Relaxed point defects in SrLaScO4 (Cmc21)

Each is one defect in a periodic cell, named by the atoms that it adds and removes. Nearby atoms may have rearranged, and its site needn't be the most stable one. Unless it was free, the lattice is the bulk crystal's, which may come from another functional.

One interstitial La atom (La13O48Sc12Sr12, charge +2, atomic moments summing to 0.7 μB), loosely relaxed in r2SCAN:
85
Lattice="0 0 -11.6821 8.5296 6.2167 -5.841 8.5296 -6.2167 -5.841" pbc="T T T"
O 14.373 -0.889 -20.809
La 14.257 1.351 -20.34
O 12.755 -2.82 -18.979
O 14.336 0.97 -17.925
Sr 11.42 1.292 -17.702
Sc 11.332 -3.102 -17.497
Sr 8.544 -4.947 -17.412
La 8.381 -1.314 -17.381
La 14.067 -1.305 -17.411
Sc 8.681 3.103 -17.347
O 11.629 -1.014 -17.147
O 9.309 5.075 -16.855
O 7.052 -3.154 -15.997
O 7.192 3.038 -15.956
O 9.98 -3.428 -15.92
O 12.813 2.418 -15.904
O 10.02 2.371 -15.843
O 14.461 -0.948 -15.117
O 8.676 -0.896 -14.983
Sr 5.657 -1.363 -14.793
Sr 11.281 -1.343 -14.718
Sc 8.448 -3.065 -14.505
O 5.597 1.074 -14.456
Sc 5.681 3.263 -14.527
La 14.437 1.226 -14.397
La 8.207 1.309 -14.43
Sc 11.441 2.152 -14.3
Sr 8.38 5.013 -14.341
O 8.095 -5.071 -14.206
O 12.181 0.514 -13.667
O 4.286 -2.92 -13.186
O 9.929 -3.109 -13.062
O 12.77 -2.753 -13.079
O 9.929 2.638 -13.071
O 7.077 -2.571 -12.982
O 7.021 3.346 -13.007
La 2.771 -1.118 -12.521
O 2.867 1.136 -12.393
O 8.009 0.794 -12.044
O 14.37 0.936 -11.768
Sr 8.442 -4.911 -11.724
Sr 5.555 1.275 -11.658
Sc 5.594 -3.087 -11.561
Sc 11.339 -3.004 -11.578
Sc 8.494 2.94 -11.624
La 14.215 -1.363 -11.525
O 8.858 5.068 -11.505
La 8.55 -1.348 -11.439
Sr 11.489 1.177 -11.39
O 10.881 -1.056 -11.216
O 4.923 -1.113 -10.95
O 12.718 3.132 -10.305
O 7.112 -3.188 -10.156
O 12.835 -2.979 -10.201
O 9.998 -3.425 -10.065
O 9.855 2.62 -10.134
O 4.247 2.869 -10.12
O 7.131 2.9 -10.117
La 2.93 -1.716 -9.769
O 8.484 -0.896 -9.003
Sr 8.532 4.856 -8.98
Sc 11.362 2.935 -8.827
Sr 11.233 -1.318 -8.723
Sc 5.726 3.21 -8.685
Sc 8.564 -3.222 -8.636
O 11.722 0.973 -8.574
Sr 5.985 -1.257 -8.547
La 8.367 1.39 -8.55
La 2.898 1.628 -8.439
O 8.393 -5.265 -8.325
O 5.823 1.143 -8.308
O 2.255 -0.515 -8.065
O 4.166 -2.754 -7.425
O 9.919 3.154 -7.343
O 7.102 -3.02 -7.244
O 9.816 -2.713 -7.11
O 7.131 3.566 -7.099
O 8.437 0.968 -6.197
Sc 5.652 -3.089 -5.849
La 2.75 -1.29 -5.845
O 3.131 1.031 -5.79
Sr 5.726 1.372 -5.808
O 5.941 -1.004 -5.671
O 2.741 -0.936 -3.196
La 3.069 1.434 -3.096

One interstitial Sc atom (La12O48Sc13Sr12, charge +3), relaxed in r2SCAN:
85
Lattice="0 0 -11.6821 8.5296 6.2167 -5.841 8.5296 -6.2167 -5.841" pbc="T T T"
O 14.377 -0.936 -20.745
La 14.022 1.351 -20.352
O 12.835 -2.68 -18.859
Sr 11.038 1.355 -18.036
O 13.706 0.782 -17.735
La 14.469 -1.455 -17.538
Sc 8.461 3.156 -17.467
Sr 8.651 -4.862 -17.388
Sc 11.392 -2.907 -17.362
La 8.467 -1.286 -17.202
O 8.787 5.175 -17.103
O 11.31 -0.798 -16.774
O 10.102 2.865 -16.127
O 7.1 -3.475 -15.912
O 9.984 -3.17 -15.864
Sc 12.573 0.458 -15.878
O 7.218 2.702 -15.903
O 13.032 2.499 -15.716
O 13.974 -0.733 -15.067
O 8.407 -0.957 -14.654
Sr 8.46 4.889 -14.6
Sc 8.48 -3.275 -14.452
Sr 5.749 -1.295 -14.468
Sc 5.681 2.98 -14.531
Sc 11.47 3.144 -14.543
La 8.72 1.368 -14.44
O 9.001 -5.258 -14.256
O 11.305 0.972 -14.268
Sr 11.095 -1.459 -14.221
O 5.231 1.013 -14.117
La 14.716 1.469 -14.081
O 12.663 -3.113 -13.176
O 9.972 3.347 -13.155
O 6.936 -3.372 -13.086
O 7.117 3.101 -13.096
O 4.047 -2.843 -12.892
O 9.733 -2.897 -12.814
O 8.641 0.92 -12.021
O 2.753 1.045 -11.942
O 14.157 0.993 -11.842
Sr 5.588 1.274 -11.66
Sr 8.638 -4.892 -11.64
Sc 11.369 -3.208 -11.576
La 2.635 -1.289 -11.57
La 8.33 -1.341 -11.581
Sr 11.442 1.323 -11.64
Sc 8.561 3.024 -11.648
Sc 5.614 -3.232 -11.549
La 14.047 -1.336 -11.459
O 11.64 -1.079 -11.462
O 8.368 5.17 -11.483
O 5.906 -1.133 -11.407
O 4.28 2.82 -10.163
O 9.989 2.956 -10.243
O 7.198 -3.329 -10.135
O 7.133 3.023 -10.14
O 10.112 -3.401 -9.975
O 3.141 -0.995 -9.268
O 8.606 -0.901 -9.245
Sr 11.424 -1.336 -8.889
Sr 5.732 -1.296 -8.821
Sr 8.527 4.913 -8.831
O 11.598 1.072 -8.685
La 2.803 1.285 -8.668
La 8.39 1.343 -8.706
Sc 5.636 3.118 -8.696
Sc 11.329 3.238 -8.734
Sc 8.649 -2.957 -8.646
O 6.007 1.069 -8.436
O 8.474 -5.134 -8.237
O 9.763 3.215 -7.403
O 7.161 -2.813 -7.175
O 4.246 -2.74 -7.113
O 9.947 -2.618 -7.105
O 6.931 3.589 -7.127
O 8.511 0.929 -6.31
O 2.834 0.857 -6.188
Sr 5.718 1.304 -5.898
Sc 5.718 -2.936 -5.662
La 2.72 -1.368 -5.692
O 6.091 -0.963 -5.279
O 4.347 2.949 -4.368
O 4.315 -3.027 -4.225
O 2.588 -0.877 -3.254
La 2.866 1.326 -2.663

One interstitial Sc atom (La12O48Sc13Sr12, charge +2, atomic moments summing to 0.8 μB), loosely relaxed in r2SCAN:
85
Lattice="0 0 -11.6821 8.5296 6.2167 -5.841 8.5296 -6.2167 -5.841" pbc="T T T"
O 14.376 -0.93 -20.773
La 14.029 1.353 -20.344
O 12.821 -2.662 -18.871
Sr 11.031 1.286 -18.022
O 13.738 0.83 -17.731
La 14.449 -1.446 -17.478
Sc 8.467 3.138 -17.462
Sr 8.669 -4.865 -17.412
Sc 11.391 -2.851 -17.355
La 8.454 -1.298 -17.199
O 8.774 5.164 -17.115
O 11.273 -0.834 -16.756
O 10.118 2.865 -16.139
O 7.113 -3.48 -15.931
O 9.992 -3.207 -15.861
Sc 12.612 0.585 -15.852
O 7.227 2.704 -15.891
O 13.061 2.618 -15.68
O 14.065 -0.848 -15.131
O 8.403 -0.963 -14.669
Sr 8.44 4.896 -14.608
Sc 8.485 -3.269 -14.459
Sr 5.735 -1.291 -14.483
Sc 5.675 2.987 -14.525
Sc 11.451 3.162 -14.518
La 8.722 1.367 -14.435
Sr 11.106 -1.429 -14.257
O 8.99 -5.257 -14.235
O 11.231 1.023 -14.239
O 5.228 1.018 -14.113
La 14.742 1.398 -14.114
O 12.66 -3.096 -13.191
O 9.935 3.384 -13.161
O 6.94 -3.335 -13.099
O 7.101 3.12 -13.083
O 4.048 -2.853 -12.892
O 9.74 -2.875 -12.826
O 8.641 0.923 -12.028
O 2.76 1.007 -11.942
O 14.129 0.996 -11.848
Sr 5.573 1.271 -11.658
Sr 8.646 -4.886 -11.648
Sc 5.622 -3.217 -11.551
Sc 11.374 -3.199 -11.586
La 2.641 -1.316 -11.568
La 8.33 -1.34 -11.576
Sr 11.44 1.323 -11.643
Sc 8.55 3.025 -11.646
La 14.052 -1.335 -11.459
O 11.647 -1.071 -11.466
O 5.911 -1.122 -11.398
O 8.389 5.172 -11.432
O 10.001 2.945 -10.255
O 7.233 -3.339 -10.169
O 4.289 2.816 -10.185
O 7.145 2.969 -10.138
O 10.126 -3.38 -9.979
O 3.109 -0.976 -9.266
O 8.608 -0.909 -9.24
Sr 11.42 -1.345 -8.91
Sr 5.714 -1.323 -8.81
Sr 8.522 4.906 -8.815
Sc 8.639 -2.976 -8.65
O 11.618 1.054 -8.677
La 2.809 1.295 -8.682
La 8.359 1.333 -8.697
Sc 5.633 3.145 -8.709
Sc 11.326 3.216 -8.729
O 5.984 1.054 -8.433
O 8.589 -5.145 -8.254
O 9.759 3.182 -7.405
O 7.15 -2.808 -7.185
O 4.187 -2.691 -7.063
O 9.941 -2.634 -7.107
O 6.931 3.54 -7.118
O 8.491 0.913 -6.298
O 2.823 0.876 -6.197
Sr 5.718 1.3 -5.901
Sc 5.708 -2.958 -5.679
La 2.697 -1.353 -5.68
O 6.083 -0.971 -5.278
O 4.361 2.955 -4.386
O 4.333 -3.046 -4.202
O 2.603 -0.896 -3.239
La 2.843 1.32 -2.646

O in place of one Sr atom (La12O49Sc12Sr11, charge -2), loosely relaxed in r2SCAN:
84
Lattice="0 0 -11.6821 8.5296 6.2167 -5.841 8.5296 -6.2167 -5.841" pbc="T T T"
O 14.319 -0.874 -20.813
La 14.093 1.375 -20.237
O 12.824 -2.834 -18.879
O 14.134 0.941 -17.837
Sr 11.409 1.325 -17.481
Sc 11.349 -3.206 -17.447
Sc 8.472 2.894 -17.435
La 8.539 -1.533 -17.316
La 14.033 -1.347 -17.35
O 11.605 -1.05 -17.123
O 8.584 5.037 -16.984
O 7.057 2.915 -15.997
O 12.744 2.983 -15.986
O 9.993 -3.17 -15.918
O 7.001 -3.142 -15.882
O 9.848 2.724 -15.925
O 8.534 -0.887 -14.951
O 14.141 -0.909 -14.934
Sr 5.628 -1.29 -14.622
Sr 11.367 -1.316 -14.641
Sc 8.502 -3.113 -14.487
La 13.99 1.377 -14.46
Sc 5.678 3.091 -14.505
Sc 11.307 3.16 -14.549
Sr 8.502 4.981 -14.499
La 8.409 1.332 -14.387
O 11.614 1.05 -14.264
O 5.997 1.054 -14.165
O 8.826 -5.119 -14.068
O 12.786 -2.961 -13.051
O 9.948 3.26 -13.054
O 7.085 -2.955 -13.024
O 4.19 -2.709 -13.003
O 9.928 -2.673 -13.011
O 7.076 3.456 -13.009
O 3.166 0.94 -12.142
O 14.027 1.003 -12.112
O 8.539 0.926 -12.019
Sr 5.689 1.323 -11.681
Sr 11.387 1.322 -11.732
Sc 5.634 -3.021 -11.577
Sc 11.384 -2.959 -11.57
La 2.526 -1.212 -11.602
Sc 8.537 3.174 -11.569
Sr 8.57 -4.881 -11.528
La 8.384 -1.339 -11.485
La 14.26 -1.21 -11.534
O 8.825 5.181 -11.288
O 5.993 -1.005 -11.246
O 11.85 -0.978 -11.233
O 9.892 -2.963 -10.196
O 9.882 2.712 -10.054
O 4.214 2.787 -10.086
O 12.753 2.849 -10.134
O 7.077 2.986 -10.145
O 6.992 -3.371 -10.037
O 2.697 -0.877 -9.151
O 8.461 -0.87 -9.108
O 8.931 -5.113 -8.887
Sr 5.687 -1.299 -8.757
Sr 11.394 -1.298 -8.75
Sc 5.658 3.116 -8.662
Sc 11.338 3.057 -8.658
Sr 8.54 4.952 -8.738
Sc 8.5 -3.12 -8.646
La 8.34 1.335 -8.609
La 2.662 1.382 -8.525
O 5.932 1.05 -8.352
O 11.737 1.028 -8.259
O 4.215 -2.816 -7.239
O 9.971 -2.785 -7.234
O 7.1 -2.712 -7.186
O 9.914 3.199 -7.184
O 7.074 3.423 -7.176
O 8.433 0.818 -6.192
O 2.786 0.984 -6.134
Sc 5.67 -3.113 -5.759
Sr 5.59 1.327 -5.844
La 2.851 -1.314 -5.646
O 5.35 -1.001 -5.411
O 4.162 2.752 -4.18
O 2.797 -0.973 -3.231
La 2.672 1.339 -2.788
O 0.394 -0.285 -0.597

O in place of one Sr atom (La12O49Sc12Sr11, charge -1, atomic moments summing to 0.9 μB), loosely relaxed in r2SCAN:
84
Lattice="0 0 -11.6821 8.5296 6.2167 -5.841 8.5296 -6.2167 -5.841" pbc="T T T"
O 14.196 -0.865 -20.773
La 14.061 1.377 -20.229
O 12.833 -2.892 -18.864
O 14.121 0.931 -17.818
Sc 8.489 2.942 -17.461
Sc 11.354 -3.24 -17.44
La 14.027 -1.361 -17.353
Sr 11.37 1.29 -17.447
La 8.57 -1.545 -17.309
O 11.557 -1.087 -17.13
O 8.428 5.276 -17.063
O 12.701 3.042 -16.049
O 7.061 3.068 -16.034
O 6.994 -3.169 -15.876
O 9.988 -3.205 -15.925
O 9.827 2.907 -15.933
O 8.553 -0.891 -14.951
O 14.114 -0.921 -14.962
Sr 5.67 -1.289 -14.628
Sr 11.356 -1.329 -14.633
Sc 8.502 -3.163 -14.495
La 13.969 1.346 -14.468
Sc 5.676 3.114 -14.514
Sc 11.316 3.176 -14.541
Sr 8.497 4.941 -14.51
La 8.438 1.331 -14.418
O 11.524 1.064 -14.344
O 6.049 1.074 -14.246
O 8.8 -5.161 -14.071
O 7.122 -2.977 -13.001
O 12.816 -2.95 -13.015
O 4.249 -2.734 -13.043
O 9.931 -2.722 -13.027
O 9.962 3.282 -13.04
O 7.08 3.467 -13.016
O 3.179 0.885 -12.146
O 8.543 0.918 -12.061
O 14.011 0.966 -12.141
Sr 11.349 1.331 -11.752
Sr 5.719 1.328 -11.717
Sc 5.67 -3.072 -11.578
Sc 11.354 -3.012 -11.573
La 2.821 -1.317 -11.582
Sc 8.532 3.174 -11.57
Sr 8.558 -4.909 -11.539
La 8.408 -1.348 -11.511
La 14.125 -1.257 -11.521
O 5.946 -1.017 -11.267
O 8.804 5.167 -11.256
O 11.72 -0.984 -11.248
O 9.869 -3.036 -10.194
O 4.215 2.759 -10.07
O 12.742 2.815 -10.143
O 7.078 2.955 -10.145
O 6.962 -3.4 -10.004
O 9.865 2.712 -10.033
O 2.765 -0.865 -9.153
O 8.482 -0.876 -9.137
O 8.889 -5.142 -8.806
Sr 5.688 -1.295 -8.751
Sr 8.568 4.935 -8.765
Sr 11.376 -1.3 -8.738
Sc 5.668 3.104 -8.655
Sc 11.337 3.061 -8.658
Sc 8.492 -3.142 -8.63
La 8.361 1.31 -8.611
La 2.674 1.369 -8.537
O 5.977 1.054 -8.3
O 11.644 1.043 -8.221
O 4.239 -2.854 -7.262
O 9.98 -2.826 -7.236
O 7.117 -2.692 -7.164
O 7.106 3.494 -7.193
O 9.965 3.367 -7.134
O 8.495 0.878 -6.151
O 2.786 0.972 -6.138
Sc 5.68 -3.136 -5.762
Sr 5.607 1.31 -5.807
La 2.882 -1.314 -5.651
O 5.348 -1.023 -5.409
O 4.162 2.775 -4.189
O 2.826 -0.961 -3.264
La 2.675 1.336 -2.786
O 0.484 -0.052 -0.38

O in place of one Sr atom (La12O49Sc12Sr11, charge -3, atomic moments summing to 0.7 μB), loosely relaxed in r2SCAN:
84
Lattice="0 0 -11.6821 8.5296 6.2167 -5.841 8.5296 -6.2167 -5.841" pbc="T T T"
O 14.31 -0.87 -20.815
La 14.094 1.394 -20.237
O 12.833 -2.815 -18.879
O 14.121 0.945 -17.827
Sr 11.406 1.319 -17.476
Sc 11.348 -3.196 -17.442
Sc 8.476 2.899 -17.431
La 8.545 -1.609 -17.298
La 14.045 -1.343 -17.339
O 11.614 -1.045 -17.105
O 8.592 5.052 -16.977
O 7.062 2.931 -15.991
O 12.738 3.002 -15.994
O 10.006 -3.19 -15.913
O 6.998 -3.147 -15.885
O 9.855 2.729 -15.93
O 8.543 -0.884 -14.889
O 14.171 -0.9 -14.921
Sr 5.623 -1.284 -14.61
Sr 11.379 -1.314 -14.632
Sc 8.507 -3.113 -14.495
Sc 5.673 3.1 -14.502
Sc 11.314 3.159 -14.546
Sr 8.491 4.974 -14.499
La 8.415 1.336 -14.392
La 14.02 1.396 -14.447
O 11.611 1.051 -14.262
O 5.994 1.057 -14.168
O 8.809 -5.137 -14.065
O 9.939 3.256 -13.06
O 7.079 -2.965 -13.033
O 12.81 -2.953 -13.038
O 4.191 -2.715 -13.013
O 9.94 -2.689 -13.011
O 7.073 3.452 -13.001
O 3.18 0.931 -12.14
O 14.027 1.003 -12.109
O 8.531 0.923 -12.019
Sr 5.687 1.33 -11.684
Sr 11.394 1.329 -11.74
Sc 5.633 -3.025 -11.584
Sc 11.384 -2.974 -11.573
La 2.549 -1.207 -11.615
Sc 8.537 3.167 -11.567
Sr 8.566 -4.877 -11.534
La 8.381 -1.355 -11.504
La 14.255 -1.206 -11.537
O 5.975 -0.996 -11.259
O 8.806 5.178 -11.292
O 11.835 -0.975 -11.239
O 9.897 -2.965 -10.211
O 6.998 -3.358 -10.069
O 9.885 2.706 -10.061
O 4.238 2.799 -10.085
O 12.741 2.846 -10.134
O 7.092 2.975 -10.134
O 2.693 -0.876 -9.154
O 8.472 -0.864 -9.132
O 8.892 -5.113 -8.896
Sr 5.676 -1.295 -8.776
Sr 11.397 -1.302 -8.762
Sc 8.496 -3.102 -8.655
Sc 5.666 3.112 -8.658
Sc 11.336 3.058 -8.656
Sr 8.537 4.953 -8.74
La 8.352 1.327 -8.588
La 2.657 1.401 -8.536
O 5.931 1.045 -8.34
O 11.706 1.022 -8.251
O 9.998 -2.833 -7.274
O 4.205 -2.804 -7.244
O 7.068 -2.744 -7.232
O 9.914 3.193 -7.179
O 7.081 3.428 -7.17
O 8.42 0.811 -6.176
O 2.778 0.985 -6.137
Sc 5.674 -3.097 -5.755
Sr 5.608 1.322 -5.831
La 2.858 -1.309 -5.64
O 5.317 -0.989 -5.389
O 4.169 2.753 -4.181
O 2.775 -0.97 -3.23
La 2.65 1.348 -2.775
O 0.397 -0.276 -0.595

O in place of one Sr atom (La12O49Sc12Sr11, charge +1, atomic moments summing to 0.9 μB), loosely relaxed in r2SCAN:
84
Lattice="0 0 -11.6821 8.5296 6.2167 -5.841 8.5296 -6.2167 -5.841" pbc="T T T"
O 14.328 -0.893 -20.87
La 14.061 1.344 -20.264
O 12.835 -2.832 -18.891
O 14.091 0.909 -17.899
Sr 11.412 1.24 -17.503
Sc 8.51 2.859 -17.494
Sc 11.391 -3.119 -17.417
La 8.512 -1.557 -17.252
La 14.143 -1.325 -17.282
O 11.694 -1.061 -17.009
O 9.874 3.387 -16.069
O 7.186 2.859 -15.953
O 12.763 2.869 -15.981
O 7.032 -3.258 -15.917
O 10.012 -3.09 -15.895
O 8.376 -0.906 -14.776
O 14.106 -0.931 -14.838
Sr 5.734 -1.356 -14.608
Sr 11.353 -1.315 -14.557
Sr 8.413 4.928 -14.596
Sc 8.512 -3.243 -14.516
Sc 5.713 3.121 -14.522
Sc 11.309 3.247 -14.545
O 11.021 1.142 -14.36
La 8.57 1.338 -14.4
La 14.035 1.372 -14.442
O 5.521 1.035 -14.273
O 8.875 -5.225 -14.167
O 7.107 3.273 -13.051
O 7.1 -3.101 -13.034
O 12.756 -3.045 -13.043
O 4.239 -2.766 -12.998
O 9.861 -2.832 -12.958
O 9.967 3.584 -13.024
O 3.082 0.923 -12.083
O 13.94 0.927 -12.117
O 8.587 0.965 -12.062
Sr 8.549 -4.938 -11.694
La 8.421 -1.3 -11.693
Sr 5.703 1.32 -11.716
Sr 11.3 1.342 -11.732
Sc 5.705 -3.157 -11.559
Sc 11.309 -3.151 -11.555
La 2.881 -1.332 -11.58
La 13.974 -1.318 -11.576
Sc 8.516 3.239 -11.577
O 6.004 -1.086 -11.276
O 11.503 -1.049 -11.331
O 8.227 5.22 -11.155
O 4.276 2.7 -10.069
O 7.148 2.846 -10.063
O 9.903 2.826 -10.096
O 12.772 2.873 -10.131
O 7.078 -3.614 -9.986
O 9.983 -3.589 -9.988
O 8.631 -0.981 -9.299
O 3.114 -0.834 -9.194
Sr 11.4 -1.318 -8.765
Sr 5.646 -1.272 -8.743
La 8.454 1.242 -8.678
Sc 11.347 3.079 -8.662
Sr 8.521 4.814 -8.745
Sc 8.549 -2.99 -8.628
La 2.739 1.352 -8.582
Sc 5.693 3.038 -8.627
O 11.607 1.028 -8.319
O 6.133 1.023 -8.225
O 8.543 -5.21 -7.837
O 4.233 -2.963 -7.268
O 7.105 -2.692 -7.208
O 9.951 -2.667 -7.166
O 9.918 3.316 -7.205
O 7.063 3.539 -7.072
O 8.486 -5.319 -6.447
O 2.862 0.896 -6.173
O 8.645 0.839 -6.116
O 8.721 5.864 -6.042
Sc 5.699 -3.187 -5.771
Sr 5.636 1.281 -5.777
La 3.008 -1.351 -5.635
O 5.414 -1.067 -5.44
O 4.266 2.959 -4.295
O 2.752 -0.935 -3.237
La 3.06 1.317 -2.732

O in place of one La atom (La11O49Sc12Sr12, charge -1), loosely relaxed in r2SCAN:
84
Lattice="0 0 -11.6821 8.5296 6.2167 -5.841 8.5296 -6.2167 -5.841" pbc="T T T"
O 14.071 -0.919 -20.786
La 14.232 1.341 -20.269
O 12.862 -3.004 -18.88
O 14.462 0.913 -17.895
Sr 11.173 1.215 -17.478
Sc 11.37 -3.071 -17.437
Sc 8.548 3.335 -17.45
La 14.204 -1.341 -17.348
O 11.846 -1.085 -17.106
O 8.843 5.355 -17.063
O 7.865 -0.36 -16
O 9.948 2.982 -15.978
O 7.122 3.083 -16.001
O 7.009 -3.463 -15.897
O 10.048 -3.438 -15.914
O 12.86 2.637 -15.936
O 14.15 -0.948 -14.953
O 8.523 -0.945 -14.938
Sc 8.532 -3.201 -14.579
Sr 5.569 -1.32 -14.628
Sr 11.508 -1.338 -14.618
Sr 8.58 4.934 -14.594
Sc 11.392 3.01 -14.542
Sc 5.685 3.087 -14.538
La 14.422 1.351 -14.447
La 8.526 1.483 -14.416
O 10.979 0.967 -14.252
O 5.959 1.02 -14.245
O 8.586 -5.166 -14.125
O 4.263 -3.057 -13.088
O 12.793 -3.061 -13.094
O 7.12 -2.732 -13.091
O 9.924 -2.7 -13.084
O 7.126 3.388 -13.091
O 9.96 3.355 -13.081
O 12.741 3.125 -13.033
O 2.887 0.9 -12.129
O 8.504 0.894 -12.051
O 14.318 0.852 -12.112
Sr 5.695 1.295 -11.729
Sr 11.343 1.291 -11.732
Sr 8.53 -4.927 -11.62
Sc 11.386 -3.169 -11.62
Sc 5.657 -3.117 -11.604
La 8.531 -1.401 -11.561
Sc 8.53 3.137 -11.6
La 14.081 -1.351 -11.54
La 2.858 -1.296 -11.527
O 5.386 -1.059 -11.29
O 11.661 -1.073 -11.318
O 8.629 5.167 -11.255
O 9.957 -3.26 -10.177
O 7.139 -3.171 -10.201
O 9.948 2.843 -10.162
O 7.121 2.921 -10.152
O 4.264 2.653 -10.089
O 12.81 2.65 -10.109
O 8.63 -0.917 -9.235
O 2.993 -0.947 -9.063
Sr 5.632 -1.314 -8.772
Sr 11.404 -1.325 -8.788
Sr 8.556 4.894 -8.795
Sc 8.537 -2.976 -8.65
Sc 5.732 2.992 -8.662
Sc 11.359 3 -8.692
La 2.784 1.332 -8.601
La 8.561 1.261 -8.566
O 8.454 -5.153 -8.523
O 11.099 0.978 -8.28
O 6.079 0.988 -8.249
O 10.075 -3.052 -7.338
O 6.995 -2.977 -7.337
O 9.976 3.438 -7.227
O 7.071 3.584 -7.182
O 2.616 0.918 -6.239
O 8.582 1.214 -6.206
Sr 8.529 -4.749 -5.927
Sc 5.702 -3.075 -5.758
La 2.801 -1.343 -5.699
Sr 5.989 1.168 -5.746
O 5.168 -1.095 -5.447
O 4.235 2.688 -4.28
O 2.862 -0.957 -3.248
La 2.734 1.372 -2.776

O in place of one La atom (La11O49Sc12Sr12, charge -3), loosely relaxed in r2SCAN:
84
Lattice="0 0 -11.6821 8.5296 6.2167 -5.841 8.5296 -6.2167 -5.841" pbc="T T T"
O 14.044 -0.902 -20.817
La 14.369 1.347 -20.312
O 12.829 -2.928 -18.9
O 14.339 0.856 -17.898
Sc 8.531 3.418 -17.471
Sc 11.354 -3.063 -17.429
Sr 11.037 1.158 -17.444
La 14.124 -1.341 -17.302
O 11.78 -1.089 -17.073
O 8.958 5.386 -17.07
O 8.436 0.382 -16.774
O 9.944 2.969 -16.009
O 7.129 3.136 -16.007
O 10.037 -3.361 -15.901
O 7.029 -3.321 -15.931
O 12.839 2.73 -15.919
O 14.015 -0.94 -14.909
Sc 8.512 -3.007 -14.588
Sr 5.66 -1.317 -14.561
Sr 11.418 -1.342 -14.581
Sr 8.599 4.899 -14.613
La 8.532 1.293 -14.452
Sc 11.365 3.014 -14.527
Sc 5.714 3.139 -14.53
La 14.388 1.344 -14.371
O 8.497 -5.182 -14.285
O 5.821 1.066 -14.26
O 8.358 -0.939 -14.23
O 11.02 0.978 -14.223
O 7.043 -3.064 -13.099
O 12.764 -3.092 -13.097
O 9.943 3.365 -13.084
O 4.209 -2.95 -13.023
O 9.901 -2.945 -13.026
O 12.716 3.146 -13.005
O 7.085 3.458 -13.048
O 3.032 0.886 -12.069
O 14.291 0.877 -12.006
O 8.45 0.983 -11.868
Sr 8.52 -4.901 -11.739
La 8.324 -1.348 -11.722
Sr 5.695 1.326 -11.726
Sr 11.346 1.315 -11.71
Sc 5.643 -3.235 -11.597
Sc 11.35 -3.213 -11.604
Sc 8.526 3.192 -11.614
La 14.012 -1.365 -11.527
La 2.831 -1.334 -11.536
O 5.784 -1.071 -11.368
O 11.584 -1.088 -11.361
O 8.735 5.22 -11.256
O 7.141 -3.298 -10.203
O 9.963 2.86 -10.163
O 10.017 -3.49 -10.092
O 4.269 2.675 -10.091
O 12.83 2.655 -10.062
O 7.122 3.037 -10.128
O 8.672 -0.989 -9.298
O 3.011 -0.934 -9.1
Sr 5.654 -1.322 -8.818
Sr 11.366 -1.333 -8.807
La 8.563 1.218 -8.771
Sr 8.583 4.922 -8.806
Sc 8.536 -3.062 -8.683
Sc 11.36 2.992 -8.655
La 2.724 1.355 -8.615
Sc 5.724 3.028 -8.642
O 8.235 -5.193 -8.377
O 6.141 0.999 -8.303
O 11.013 0.967 -8.275
O 10.057 -3.147 -7.317
O 6.974 -2.902 -7.346
O 9.948 3.46 -7.246
O 7.03 3.67 -7.162
O 2.68 0.88 -6.284
O 8.523 1.261 -6.287
Sr 8.477 -4.722 -5.866
Sc 5.691 -2.981 -5.749
La 2.805 -1.326 -5.656
Sr 5.993 1.172 -5.749
O 5.182 -1.045 -5.378
O 4.282 2.765 -4.314
O 2.847 -0.928 -3.236
La 2.934 1.378 -2.735

O in place of one La atom (La11O49Sc12Sr12, charge -5), loosely relaxed in r2SCAN:
84
Lattice="0 0 -11.6821 8.5296 6.2167 -5.841 8.5296 -6.2167 -5.841" pbc="T T T"
O 13.994 -0.864 -20.81
La 14.356 1.383 -20.302
O 12.826 -2.746 -18.862
O 14.395 0.92 -17.897
Sr 11.217 1.265 -17.567
Sc 8.558 3.284 -17.515
Sc 11.333 -2.975 -17.427
La 14.158 -1.32 -17.367
O 11.758 -1.004 -17.025
O 8.934 5.351 -17.03
O 7.054 3.239 -16.06
O 12.857 2.737 -15.965
O 9.962 2.889 -16.025
O 10.035 -3.41 -15.904
O 7.052 -3.26 -15.939
O 7.216 0.231 -15.631
O 14.145 -0.919 -14.991
Sr 5.599 -1.201 -14.727
Sc 8.55 -2.987 -14.575
Sc 11.398 3.002 -14.559
Sr 8.55 4.863 -14.631
Sr 11.508 -1.343 -14.545
La 8.698 1.149 -14.49
Sc 5.674 2.999 -14.501
La 14.338 1.353 -14.414
O 8.235 -5.198 -14.281
O 11.337 0.986 -14.221
O 9.132 -1.049 -14.061
O 5.139 1.069 -13.967
O 9.966 -3.319 -13.065
O 4.255 -3.048 -13.09
O 12.836 -3.012 -13.074
O 7.115 -2.75 -13.072
O 7.085 3.333 -13.093
O 9.98 3.299 -13.092
O 14.231 0.849 -12.023
O 2.842 0.968 -11.955
O 8.421 0.921 -11.926
Sr 8.448 -4.907 -11.752
La 8.75 -1.377 -11.701
Sr 11.435 1.307 -11.73
Sc 8.536 3.114 -11.653
Sc 11.404 -3.343 -11.614
Sc 5.673 -3.044 -11.618
Sr 5.676 1.297 -11.612
La 14.082 -1.426 -11.478
La 2.819 -1.286 -11.503
O 11.338 -1.138 -11.428
O 8.688 5.194 -11.37
O 5.347 -1.032 -11.229
O 9.984 -3.498 -10.16
O 7.138 -3.22 -10.21
O 9.96 2.848 -10.193
O 7.132 3.043 -10.167
O 12.825 2.726 -10.139
O 4.271 2.761 -10.089
O 8.737 -0.997 -9.267
O 2.929 -0.947 -9.034
Sr 8.578 4.919 -8.875
Sr 5.621 -1.329 -8.763
Sr 11.385 -1.338 -8.832
Sc 8.542 -3.056 -8.695
La 8.616 1.219 -8.677
Sc 5.77 3.075 -8.663
Sc 11.377 3.058 -8.712
La 2.826 1.375 -8.647
O 8.291 -5.195 -8.408
O 6.071 1.018 -8.404
O 11.111 0.995 -8.354
O 7 -2.948 -7.362
O 10.06 -3.062 -7.327
O 10.016 3.572 -7.266
O 4.238 -3.061 -7.23
O 7.074 3.703 -7.203
O 8.602 1.294 -6.443
O 2.892 0.828 -6.3
Sr 8.527 -4.757 -5.858
Sc 5.724 -3.003 -5.778
Sr 6.089 1.102 -5.816
La 2.831 -1.368 -5.746
O 5.157 -1.086 -5.576
O 4.254 2.841 -4.289
O 2.843 -0.944 -3.325
La 2.872 1.335 -2.673
